Relaxed structures from a DFT study of Sc on Al's site at the antiphase boundary on (110) in RhAl (Pm-3m)

They can include metastable forms and reference structures, such as a clean host or a free molecule. Learned potentials proposed many of the starting structures, and made any amorphous part.

A guest at one site (Al65Rh66Sc), relaxed in r2SCAN:
132
Lattice="0 8.4251 0 -8.9361 0 0 -1.4894 0.828 23.3657" pbc="T T T"
Rh -8.933 1.668 0.915
Rh -5.955 1.668 0.916
Rh -2.975 1.668 0.916
Al -7.444 3.774 0.92
Al -4.465 3.774 0.92
Al -1.486 3.774 0.92
Rh -8.933 5.88 0.915
Rh -5.954 5.88 0.916
Rh -2.975 5.88 0.916
Al -7.444 7.986 0.92
Al -4.465 7.986 0.92
Al -1.486 7.986 0.919
Al -7.444 1.667 3.027
Al -4.465 1.666 3.024
Al -1.487 1.667 3.027
Rh -8.933 3.774 3.011
Rh -5.955 3.773 3.012
Rh -2.976 3.773 3.012
Al -7.444 5.878 3.026
Al -4.465 5.878 3.027
Al -1.486 5.878 3.026
Rh -8.933 7.987 3.009
Rh -5.955 7.985 3.011
Rh -2.976 7.985 3.01
Rh -8.934 1.667 5.105
Rh -5.952 1.663 5.104
Rh -2.979 1.663 5.104
Al -7.444 3.769 5.134
Al -4.465 3.767 5.134
Al -1.487 3.769 5.134
Rh -8.934 5.878 5.102
Rh -5.955 5.875 5.105
Rh -2.977 5.875 5.105
Al -7.445 7.98 5.131
Al -4.465 7.981 5.126
Al -1.487 7.98 5.131
Al -7.433 1.651 7.244
Al -1.497 1.651 7.245
Rh -8.934 3.768 7.185
Rh -5.954 3.755 7.189
Rh -2.977 3.755 7.189
Rh -8.934 7.971 7.177
Rh -5.95 7.969 7.183
Rh -2.982 7.969 7.184
Al -4.465 1.649 7.273
Al -7.445 5.86 7.262
Al -4.465 5.859 7.254
Al -1.485 5.86 7.262
Rh -8.931 1.584 9.237
Rh -5.967 1.575 9.304
Rh -2.961 1.574 9.306
Rh -8.932 5.803 9.301
Rh -5.94 5.777 9.291
Rh -2.988 5.777 9.291
Al -7.402 7.885 9.333
Al -1.529 7.884 9.334
Al -7.446 3.707 9.378
Al -4.466 3.679 9.382
Al -1.485 3.707 9.377
Al -4.466 7.909 9.378
Sc -8.935 0.442 11.567
Al -5.939 0.455 11.612
Al -2.991 0.454 11.613
Al -8.933 4.676 11.614
Al -5.923 4.669 11.607
Al -3.007 4.668 11.607
Rh -7.409 2.627 11.696
Rh -4.467 2.572 11.7
Rh -1.522 2.627 11.694
Rh -7.403 6.743 11.689
Rh -1.53 6.742 11.69
Rh -4.467 6.798 11.697
Al -8.934 2.518 13.735
Al -5.947 2.513 13.743
Al -2.984 2.513 13.742
Al -8.934 6.72 13.728
Al -5.951 6.721 13.74
Al -2.98 6.721 13.741
Rh -7.441 4.617 13.81
Rh -4.465 4.616 13.805
Rh -1.488 4.616 13.811
Rh -7.418 8.831 13.83
Rh -4.465 8.827 13.813
Rh -1.512 8.831 13.831
Rh -7.442 2.5 15.897
Rh -4.464 2.501 15.896
Rh -1.486 2.5 15.897
Al -8.933 4.607 15.862
Al -5.956 4.606 15.864
Al -2.973 4.606 15.863
Rh -7.443 6.71 15.896
Rh -4.464 6.708 15.894
Rh -1.486 6.71 15.897
Al -8.933 8.818 15.861
Al -5.948 8.818 15.876
Al -2.982 8.818 15.876
Al -8.933 2.498 17.972
Al -5.955 2.498 17.973
Al -2.974 2.498 17.974
Rh -7.443 4.602 17.989
Rh -4.465 4.602 17.987
Rh -1.486 4.602 17.989
Al -8.933 6.708 17.971
Al -5.955 6.708 17.972
Al -2.975 6.708 17.972
Rh -7.444 8.815 17.988
Rh -4.465 8.814 17.991
Rh -1.485 8.814 17.988
Rh -7.444 2.495 20.083
Rh -4.465 2.496 20.083
Rh -1.486 2.495 20.083
Al -8.933 4.602 20.078
Al -5.954 4.602 20.079
Al -2.976 4.602 20.079
Rh -7.444 6.708 20.083
Rh -4.465 6.708 20.083
Rh -1.486 6.708 20.083
Al -8.933 8.815 20.079
Al -5.955 8.815 20.08
Al -2.974 8.815 20.08
Al -8.933 2.496 22.182
Al -5.954 2.496 22.182
Al -2.975 2.496 22.182
Rh -7.444 4.602 22.182
Rh -4.465 4.602 22.182
Rh -1.486 4.602 22.182
Al -8.933 6.708 22.182
Al -5.954 6.708 22.182
Al -2.975 6.708 22.182
Rh -7.444 8.814 22.183
Rh -4.465 8.814 22.182
Rh -1.486 8.814 22.182

A guest at one site (Al65Rh66Sc), relaxed in r2SCAN:
132
Lattice="0 8.4251 0 -8.9361 0 0 -1.4894 0.828 23.3657" pbc="T T T"
Rh -8.933 1.666 0.921
Rh -5.954 1.666 0.92
Rh -2.976 1.666 0.92
Al -7.444 3.772 0.924
Al -4.466 3.772 0.924
Al -1.486 3.772 0.924
Rh -8.933 5.879 0.92
Rh -5.955 5.879 0.92
Rh -2.976 5.879 0.92
Al -7.444 7.985 0.924
Al -4.466 7.985 0.924
Al -1.486 7.985 0.924
Al -7.444 1.665 3.03
Al -4.466 1.665 3.03
Al -1.486 1.665 3.03
Rh -8.934 3.773 3.015
Rh -5.955 3.772 3.015
Rh -2.976 3.772 3.014
Al -7.444 5.878 3.03
Al -4.466 5.878 3.03
Al -1.487 5.878 3.03
Rh -8.934 7.985 3.016
Rh -5.955 7.985 3.015
Rh -2.976 7.985 3.015
Rh -8.934 1.664 5.108
Rh -5.956 1.664 5.107
Rh -2.976 1.663 5.107
Al -7.444 3.769 5.136
Al -4.466 3.769 5.134
Al -1.487 3.769 5.136
Rh -8.934 5.877 5.109
Rh -5.955 5.876 5.108
Rh -2.976 5.876 5.107
Al -7.444 7.98 5.137
Al -4.466 7.98 5.136
Al -1.487 7.98 5.137
Rh -8.934 3.759 7.188
Rh -5.954 3.759 7.188
Rh -2.978 3.759 7.188
Rh -8.934 7.971 7.191
Rh -5.955 7.968 7.188
Rh -2.977 7.968 7.188
Al -7.442 1.65 7.262
Al -4.465 1.65 7.253
Al -1.487 1.65 7.261
Al -7.443 5.865 7.262
Al -4.465 5.863 7.26
Al -1.486 5.864 7.262
Rh -8.932 1.58 9.29
Rh -5.944 1.571 9.282
Rh -2.982 1.572 9.281
Rh -8.931 5.792 9.294
Rh -5.95 5.792 9.292
Rh -2.977 5.791 9.292
Al -7.442 3.706 9.357
Al -4.466 3.696 9.376
Al -1.49 3.706 9.358
Al -7.442 7.914 9.376
Al -4.466 7.91 9.377
Al -1.489 7.913 9.376
Al -8.933 0.45 11.586
Al -5.945 0.456 11.597
Al -2.983 0.457 11.598
Rh -7.403 2.586 11.626
Rh -1.53 2.586 11.628
Al -8.933 4.675 11.592
Al -5.946 4.68 11.597
Al -2.983 4.68 11.597
Rh -4.467 2.583 11.683
Rh -7.441 6.795 11.681
Rh -4.466 6.796 11.686
Rh -1.493 6.795 11.681
Sc -8.933 2.515 13.72
Al -5.944 2.509 13.724
Al -2.986 2.509 13.724
Al -8.933 6.723 13.721
Al -5.933 6.722 13.726
Al -2.997 6.722 13.727
Rh -4.464 4.614 13.799
Rh -7.412 4.659 13.79
Rh -1.517 4.659 13.791
Rh -7.412 8.784 13.792
Rh -4.464 8.828 13.798
Rh -1.516 8.784 13.793
Rh -7.41 2.496 15.93
Rh -4.464 2.496 15.894
Rh -1.519 2.496 15.932
Al -8.933 4.61 15.867
Al -5.951 4.605 15.863
Al -2.978 4.605 15.864
Rh -7.441 6.707 15.896
Rh -4.464 6.708 15.892
Rh -1.487 6.707 15.897
Al -8.933 8.811 15.864
Al -5.952 8.815 15.863
Al -2.977 8.815 15.864
Al -8.933 2.494 17.974
Al -5.945 2.494 17.988
Al -2.984 2.494 17.988
Rh -7.442 4.603 17.996
Rh -4.465 4.602 17.99
Rh -1.487 4.602 17.997
Al -8.933 6.707 17.974
Al -5.956 6.707 17.974
Al -2.973 6.707 17.974
Rh -7.443 8.809 17.995
Rh -4.465 8.81 17.99
Rh -1.487 8.809 17.996
Rh -7.444 2.493 20.088
Rh -4.465 2.493 20.091
Rh -1.486 2.493 20.089
Al -8.933 4.601 20.083
Al -5.955 4.601 20.083
Al -2.976 4.601 20.083
Rh -7.444 6.706 20.089
Rh -4.465 6.706 20.086
Rh -1.486 6.705 20.09
Al -8.933 8.811 20.082
Al -5.955 8.811 20.083
Al -2.975 8.811 20.083
Al -8.933 2.494 22.187
Al -5.956 2.494 22.188
Al -2.975 2.494 22.188
Rh -7.444 4.6 22.187
Rh -4.465 4.6 22.187
Rh -1.486 4.6 22.187
Al -8.933 6.706 22.186
Al -5.954 6.706 22.186
Al -2.976 6.706 22.186
Rh -7.444 8.813 22.187
Rh -4.465 8.812 22.187
Rh -1.486 8.813 22.187

A guest at one site (Al65Rh66Sc), relaxed in r2SCAN:
132
Lattice="0 8.4251 0 -8.9361 0 0 -1.4894 0.828 23.3657" pbc="T T T"
Rh -8.933 1.666 0.924
Rh -5.955 1.666 0.924
Rh -2.976 1.666 0.925
Al -7.444 3.772 0.928
Al -4.466 3.771 0.928
Al -1.487 3.772 0.928
Rh -8.934 5.878 0.924
Rh -5.955 5.878 0.924
Rh -2.976 5.878 0.924
Al -7.444 7.984 0.929
Al -4.467 7.984 0.929
Al -1.486 7.984 0.93
Al -7.444 1.664 3.034
Al -4.466 1.664 3.034
Al -1.487 1.664 3.034
Rh -8.934 3.771 3.019
Rh -5.955 3.771 3.019
Rh -2.976 3.771 3.02
Al -7.444 5.876 3.035
Al -4.466 5.876 3.035
Al -1.487 5.876 3.034
Rh -8.934 7.983 3.02
Rh -5.955 7.983 3.02
Rh -2.976 7.983 3.019
Rh -8.935 1.662 5.112
Rh -5.956 1.661 5.112
Rh -2.977 1.661 5.112
Al -7.445 3.766 5.141
Al -4.466 3.766 5.141
Al -1.487 3.766 5.141
Rh -8.935 5.874 5.113
Rh -5.956 5.874 5.113
Rh -2.977 5.874 5.112
Al -7.445 7.978 5.14
Al -4.466 7.978 5.141
Al -1.487 7.978 5.14
Rh -8.934 3.756 7.194
Rh -5.955 3.755 7.194
Rh -2.977 3.756 7.194
Rh -8.934 7.968 7.193
Rh -5.956 7.968 7.194
Rh -2.977 7.968 7.194
Al -7.444 1.649 7.264
Al -4.465 1.649 7.263
Al -1.486 1.649 7.264
Al -7.444 5.86 7.266
Al -4.465 5.86 7.264
Al -1.486 5.86 7.265
Rh -8.932 1.576 9.292
Rh -5.951 1.576 9.293
Rh -2.975 1.576 9.292
Rh -8.932 5.788 9.295
Rh -5.951 5.788 9.295
Rh -2.976 5.787 9.294
Al -7.445 3.699 9.377
Al -4.466 3.698 9.378
Al -1.487 3.699 9.377
Al -7.445 7.911 9.375
Al -4.466 7.908 9.374
Al -1.486 7.91 9.376
Al -8.932 0.463 11.592
Al -5.944 0.462 11.582
Al -2.985 0.462 11.582
Al -8.932 4.674 11.598
Al -5.953 4.675 11.598
Al -2.975 4.675 11.598
Rh -7.443 2.588 11.675
Rh -4.466 2.586 11.681
Rh -1.489 2.588 11.675
Rh -7.443 6.795 11.672
Rh -4.466 6.797 11.683
Rh -1.489 6.795 11.673
Al -8.933 2.518 13.706
Al -5.95 2.515 13.713
Al -2.979 2.515 13.713
Al -8.933 6.717 13.703
Al -5.951 6.72 13.714
Al -2.979 6.72 13.715
Rh -7.407 8.829 13.738
Rh -1.521 8.829 13.739
Rh -7.44 4.617 13.781
Rh -4.464 4.617 13.787
Rh -1.488 4.617 13.782
Rh -4.464 8.829 13.786
Sc -8.932 8.82 15.847
Rh -7.41 2.542 15.878
Rh -4.464 2.499 15.882
Rh -1.517 2.541 15.878
Al -8.932 4.607 15.851
Al -5.934 4.607 15.852
Al -2.994 4.607 15.852
Rh -7.411 6.668 15.878
Rh -4.464 6.711 15.882
Rh -1.517 6.668 15.879
Al -5.942 8.819 15.852
Al -2.986 8.819 15.852
Al -8.933 2.505 17.978
Al -5.951 2.497 17.973
Al -2.977 2.497 17.973
Rh -7.44 4.601 17.992
Rh -4.464 4.601 17.987
Rh -1.488 4.601 17.992
Al -8.933 6.7 17.978
Al -5.952 6.708 17.973
Al -2.977 6.708 17.973
Rh -7.412 8.814 18.027
Rh -4.464 8.814 17.989
Rh -1.517 8.814 18.028
Rh -7.442 2.497 20.094
Rh -4.465 2.496 20.088
Rh -1.488 2.497 20.095
Al -8.933 4.601 20.084
Al -5.956 4.601 20.084
Al -2.974 4.601 20.084
Rh -7.442 6.703 20.094
Rh -4.465 6.704 20.087
Rh -1.488 6.704 20.094
Al -8.933 8.813 20.086
Al -5.946 8.813 20.097
Al -2.984 8.813 20.097
Al -8.933 2.495 22.19
Al -5.955 2.495 22.19
Al -2.976 2.496 22.19
Rh -7.444 4.6 22.192
Rh -4.465 4.6 22.189
Rh -1.487 4.6 22.192
Al -8.933 6.705 22.19
Al -5.955 6.705 22.19
Al -2.976 6.705 22.19
Rh -7.444 8.813 22.191
Rh -4.465 8.813 22.193
Rh -1.486 8.813 22.192

A guest at one site (Al65Rh66Sc), relaxed in r2SCAN:
132
Lattice="0 8.4251 0 -8.9361 0 0 -1.4894 0.828 23.3657" pbc="T T T"
Rh -8.935 1.669 0.936
Rh -5.953 1.669 0.936
Rh -2.976 1.668 0.929
Al -7.444 3.772 0.934
Al -4.467 3.772 0.934
Al -1.485 3.772 0.934
Rh -8.935 5.875 0.936
Rh -5.953 5.875 0.936
Rh -2.976 5.876 0.929
Al -7.444 7.984 0.936
Al -4.457 7.984 0.946
Al -1.495 7.984 0.946
Al -7.444 1.665 3.042
Al -4.466 1.665 3.043
Al -1.487 1.666 3.043
Rh -8.934 3.771 3.03
Rh -5.955 3.771 3.029
Rh -2.976 3.771 3.026
Al -7.444 5.875 3.042
Al -4.466 5.875 3.043
Al -1.487 5.875 3.043
Rh -8.933 7.984 3.029
Rh -5.955 7.984 3.028
Rh -2.976 7.984 3.031
Rh -8.935 1.661 5.121
Rh -5.956 1.661 5.121
Rh -2.977 1.662 5.121
Al -7.445 3.766 5.149
Al -4.466 3.766 5.149
Al -1.487 3.766 5.149
Rh -8.935 5.875 5.121
Rh -5.956 5.875 5.121
Rh -2.977 5.874 5.121
Al -7.444 7.979 5.15
Al -4.467 7.979 5.15
Al -1.486 7.979 5.151
Rh -8.935 3.756 7.202
Rh -5.956 3.756 7.202
Rh -2.977 3.756 7.202
Rh -8.934 7.968 7.203
Rh -5.955 7.968 7.203
Rh -2.977 7.968 7.202
Al -7.444 1.648 7.273
Al -4.466 1.649 7.273
Al -1.486 1.648 7.273
Al -7.444 5.861 7.273
Al -4.466 5.861 7.273
Al -1.486 5.861 7.273
Rh -8.932 1.576 9.302
Rh -5.953 1.576 9.302
Rh -2.975 1.576 9.302
Rh -8.932 5.787 9.302
Rh -5.953 5.788 9.302
Rh -2.974 5.788 9.302
Al -7.445 3.698 9.385
Al -4.466 3.699 9.385
Al -1.487 3.698 9.385
Al -7.445 7.911 9.385
Al -4.466 7.911 9.384
Al -1.487 7.911 9.384
Al -8.932 0.461 11.601
Al -5.954 0.462 11.6
Al -2.974 0.461 11.6
Al -8.932 4.674 11.602
Al -5.954 4.674 11.602
Al -2.975 4.674 11.602
Rh -7.445 2.584 11.684
Rh -4.466 2.585 11.684
Rh -1.488 2.584 11.684
Rh -7.444 6.797 11.684
Rh -4.466 6.797 11.683
Rh -1.488 6.797 11.684
Al -8.933 2.512 13.714
Al -5.954 2.513 13.714
Al -2.975 2.513 13.714
Al -8.933 6.723 13.714
Al -5.954 6.722 13.714
Al -2.976 6.723 13.714
Rh -7.442 4.617 13.782
Rh -4.464 4.617 13.786
Rh -1.485 4.617 13.782
Rh -7.443 8.829 13.783
Rh -4.464 8.829 13.78
Rh -1.485 8.829 13.783
Al -8.932 4.606 15.839
Al -5.955 4.606 15.84
Al -2.973 4.606 15.84
Al -8.932 8.819 15.838
Al -5.945 8.819 15.827
Al -2.983 8.819 15.828
Rh -7.441 2.502 15.862
Rh -4.464 2.5 15.869
Rh -1.487 2.502 15.862
Rh -7.441 6.707 15.862
Rh -4.464 6.709 15.87
Rh -1.486 6.707 15.863
Al -8.932 2.505 17.944
Al -8.932 6.699 17.943
Rh -7.412 8.814 17.924
Rh -1.517 8.814 17.925
Al -5.952 2.498 17.952
Al -2.977 2.497 17.952
Rh -7.44 4.601 17.962
Rh -4.465 4.601 17.968
Rh -1.489 4.601 17.962
Al -5.952 6.707 17.952
Al -2.977 6.707 17.952
Rh -4.465 8.814 17.968
Rh -7.413 2.539 20.076
Rh -4.465 2.495 20.077
Rh -1.517 2.538 20.077
Al -8.933 4.601 20.072
Al -5.936 4.601 20.072
Al -2.994 4.601 20.072
Rh -7.413 6.662 20.076
Rh -4.465 6.705 20.077
Rh -1.517 6.662 20.077
Sc -8.933 8.813 20.071
Al -5.942 8.813 20.072
Al -2.987 8.813 20.073
Al -8.933 2.504 22.198
Al -5.953 2.495 22.19
Al -2.977 2.495 22.19
Rh -7.44 4.6 22.196
Rh -4.465 4.6 22.19
Rh -1.489 4.6 22.196
Al -8.933 6.697 22.198
Al -5.952 6.705 22.19
Al -2.978 6.705 22.19
Rh -7.414 8.813 22.231
Rh -4.465 8.813 22.191
Rh -1.516 8.812 22.232

A guest at one site (Al65Rh66Sc), relaxed in r2SCAN:
132
Lattice="0 8.4251 0 -8.9361 0 0 -1.4894 0.828 23.3657" pbc="T T T"
Rh -2.976 1.666 0.929
Al -7.444 3.782 0.94
Al -4.463 3.773 0.932
Al -1.488 3.773 0.932
Rh -8.936 5.879 0.934
Rh -5.951 5.879 0.933
Rh -2.976 5.879 0.928
Al -7.444 7.975 0.94
Al -4.463 7.983 0.932
Al -1.489 7.983 0.932
Rh -8.964 1.666 0.97
Rh -5.924 1.666 0.969
Al -7.444 1.665 3.047
Rh -8.935 3.775 3.035
Rh -5.953 3.775 3.035
Rh -2.976 3.774 3.028
Al -7.444 5.877 3.045
Al -4.468 5.877 3.044
Al -1.485 5.877 3.044
Rh -8.936 7.981 3.036
Rh -5.954 7.981 3.035
Rh -2.976 7.982 3.028
Al -4.457 1.664 3.057
Al -1.495 1.665 3.057
Rh -8.934 1.663 5.126
Rh -5.956 1.663 5.126
Rh -2.977 1.663 5.128
Rh -8.935 5.875 5.127
Rh -5.956 5.875 5.127
Rh -2.977 5.875 5.123
Al -7.445 3.768 5.153
Al -4.466 3.769 5.153
Al -1.487 3.769 5.153
Al -7.445 7.979 5.153
Al -4.466 7.978 5.153
Al -1.487 7.978 5.153
Rh -8.934 3.756 7.207
Rh -5.956 3.756 7.207
Rh -2.977 3.757 7.207
Rh -8.935 7.97 7.207
Rh -5.956 7.969 7.207
Rh -2.977 7.969 7.207
Al -7.444 1.649 7.279
Al -4.467 1.649 7.278
Al -1.486 1.649 7.279
Al -7.444 5.862 7.277
Al -4.466 5.862 7.277
Al -1.487 5.862 7.277
Rh -8.931 1.576 9.308
Rh -5.953 1.576 9.307
Rh -2.975 1.576 9.306
Rh -8.933 5.789 9.306
Rh -5.953 5.789 9.306
Rh -2.974 5.788 9.306
Al -7.445 3.699 9.388
Al -4.467 3.699 9.389
Al -1.487 3.699 9.389
Al -7.445 7.911 9.389
Al -4.467 7.911 9.389
Al -1.487 7.912 9.389
Al -8.932 0.461 11.606
Al -5.953 0.461 11.606
Al -2.974 0.461 11.606
Al -8.932 4.674 11.606
Al -5.954 4.673 11.605
Al -2.974 4.674 11.606
Rh -7.445 2.584 11.687
Rh -4.466 2.584 11.688
Rh -1.488 2.584 11.688
Rh -7.444 6.796 11.688
Rh -4.466 6.797 11.688
Rh -1.488 6.796 11.688
Al -8.933 2.51 13.716
Al -5.955 2.51 13.715
Al -2.974 2.51 13.716
Al -8.933 6.723 13.717
Al -5.954 6.723 13.718
Al -2.975 6.723 13.718
Rh -7.442 4.615 13.788
Rh -4.464 4.616 13.788
Rh -1.485 4.615 13.788
Rh -7.442 8.829 13.788
Rh -4.464 8.828 13.788
Rh -1.485 8.828 13.788
Al -8.932 4.606 15.842
Al -5.954 4.607 15.841
Al -2.974 4.607 15.841
Al -8.932 8.817 15.842
Al -5.954 8.816 15.841
Al -2.974 8.816 15.841
Rh -7.443 2.497 15.868
Rh -4.464 2.497 15.866
Rh -1.485 2.497 15.869
Rh -7.442 6.71 15.867
Rh -4.464 6.71 15.871
Rh -1.485 6.71 15.868
Al -8.933 2.495 17.948
Al -5.946 2.495 17.938
Al -2.983 2.496 17.938
Al -8.932 6.708 17.95
Rh -7.441 4.604 17.959
Rh -4.464 4.603 17.966
Rh -1.487 4.604 17.96
Al -5.956 6.708 17.95
Al -2.973 6.708 17.95
Rh -7.441 8.81 17.959
Rh -4.464 8.811 17.966
Rh -1.487 8.81 17.96
Rh -7.413 2.494 20.024
Rh -1.517 2.494 20.025
Rh -4.465 2.494 20.066
Al -8.933 4.61 20.054
Al -5.952 4.602 20.062
Al -2.978 4.602 20.062
Rh -7.441 6.706 20.06
Rh -4.465 6.706 20.066
Rh -1.49 6.706 20.061
Al -8.933 8.803 20.054
Al -5.952 8.812 20.062
Al -2.977 8.812 20.063
Sc -8.933 2.494 22.18
Al -5.943 2.494 22.18
Al -2.988 2.494 22.18
Rh -7.413 4.645 22.18
Rh -4.465 4.601 22.18
Rh -1.517 4.645 22.18
Al -8.933 6.706 22.18
Al -5.936 6.707 22.18
Al -2.994 6.706 22.18
Rh -7.413 8.768 22.18
Rh -4.465 8.812 22.18
Rh -1.517 8.768 22.181
